Relaxed crystal structures

Cs2RbBiTe3 (P213), relaxed in r2SCAN+rVV10:
{"group": "P2_13", "cell": {"a": 10.968}, "sites": [["Bi", "4a", 0.2859, 0.2859, 0.2859], ["Cs", "4a", 0.0679, 0.0679, 0.0679], ["Cs", "4a", 0.5849, 0.5849, 0.5849], ["Rb", "4a", 0.8202, 0.8202, 0.8202], ["Te", "12b", 0.0397, 0.248, 0.3742]]}

Cs2RbBiTe3 (Pnma), relaxed in r2SCAN+rVV10:
{"group": "Pnma", "cell": {"a": 9.394, "b": 16.299, "c": 9.098}, "sites": [["Bi", "4c", 0.1851, 0.25, 0.3819], ["Te", "4c", 0.8438, 0.25, 0.4118], ["Te", "8d", 0.2747, 0.39, 0.5595], ["Cs", "8d", 0.9919, 0.4605, 0.2676], ["Rb", "4c", 0.0565, 0.25, 0.8065]]}

Cs2RbSbTe3 (Pnma), no spin, relaxed in r2SCAN+rVV10:
{"group": "Pnma", "cell": {"a": 9.583, "b": 15.705, "c": 9.337}, "sites": [["Sb", "4c", 0.1441, 0.25, 0.4615], ["Te", "4c", 0.7579, 0.25, 0.3112], ["Te", "8d", 0.2686, 0.3921, 0.5898], ["Cs", "8d", 0.9912, 0.4424, 0.2526], ["Rb", "4c", 0.0676, 0.25, 0.8555]]}

Cs3BiTe3 (Pnma), no spin, relaxed in r2SCAN+rVV10:
{"group": "Pnma", "cell": {"a": 9.737, "b": 15.975, "c": 9.2}, "sites": [["Bi", "4c", 0.2019, 0.25, 0.3673], ["Te", "4c", 0.8792, 0.25, 0.416], ["Te", "8d", 0.2837, 0.3937, 0.542], ["Cs", "8d", 0.9928, 0.4686, 0.278], ["Cs", "4c", 0.0752, 0.25, 0.8139]]}

Cs3BiTe3 (Cmce), no spin, relaxed in r2SCAN+rVV10:
{"group": "Cmce", "cell": {"a": 23.236, "b": 8.051, "c": 15.454}, "sites": [["Cs", "16g", 0.1756, 0.3399, 0.129], ["Cs", "8f", 0, 0.1836, 0.3399], ["Bi", "8d", 0.0858, 0, 0], ["Te", "16g", 0.3401, 0.322, 0.1219], ["Te", "8f", 0, 0.2334, 0.096]]}

Cs3BiTe3 (Pnma), relaxed in r2SCAN+rVV10:
{"group": "Pnma", "cell": {"a": 9.341, "b": 15.984, "c": 9.82}, "sites": [["Bi", "4c", 0.135, 0.25, 0.4402], ["Te", "4c", 0.775, 0.25, 0.3214], ["Te", "8d", 0.2538, 0.3971, 0.5723], ["Cs", "8d", 0.9965, 0.4477, 0.2413], ["Cs", "4c", 0.0687, 0.25, 0.8511]]}

Cs3BiTe3 (C2/c), relaxed in r2SCAN+rVV10:
{"group": "C2/c", "cell": {"a": 23.954, "b": 7.598, "c": 15.101, "beta": 86.34}, "sites": [["Cs", "8f", 0.9169, 0.102, 0.1629], ["Cs", "8f", 0.54, 0.1397, 0.0922], ["Cs", "8f", 0.7842, 0.9204, 0.3384], ["Bi", "8f", 0.8406, 0.6914, 1.0264], ["Te", "8f", 0.0699, 0.1311, 0.0779], ["Te", "8f", 0.3895, 0.0941, 0.1926], ["Te", "8f", 0.7692, 0.9729, 0.0905]]}
